Relaxed crystal structures

Tl2S3 (Cmc21), relaxed in r2SCAN:
{"group": "Cmc2_1", "cell": {"a": 7.024, "b": 10.452, "c": 7.394}, "sites": [["Tl", "4a", 0, 0.0771, 0], ["Tl", "4a", 0, 0.406, 0.1914], ["S", "4a", 0, 0.2825, 0.6378], ["S", "8b", 0.2335, 0.3181, 0.8042]]}

Tl2S3 (Cc), relaxed in r2SCAN:
{"group": "Cc", "cell": {"a": 12.015, "b": 7.138, "c": 7.634, "beta": 120.38}, "sites": [["Tl", "4a", 0, 0.0748, 0], ["Tl", "4a", 0.3443, 0.1045, -0.0093], ["S", "4a", 0.1451, 0.105, 0.3847], ["S", "4a", 0.4871, 0.0833, 0.3781], ["S", "4a", 0.7922, 0.0912, 0.3132]]}

Tl2Se3 (Cc), relaxed in r2SCAN:
{"group": "Cc", "cell": {"a": 12.713, "b": 6.366, "c": 7.805, "beta": 109.45}, "sites": [["Tl", "4a", 0.1118, 0.1594, 0.4767], ["Tl", "4a", 0.8982, 0.2013, 0.0329], ["Se", "4a", 0.0122, 0.6394, 0.2505], ["Se", "4a", 0.1838, 0.3399, 0.0066], ["Se", "4a", 0.8072, 0.3383, 0.3837]]}
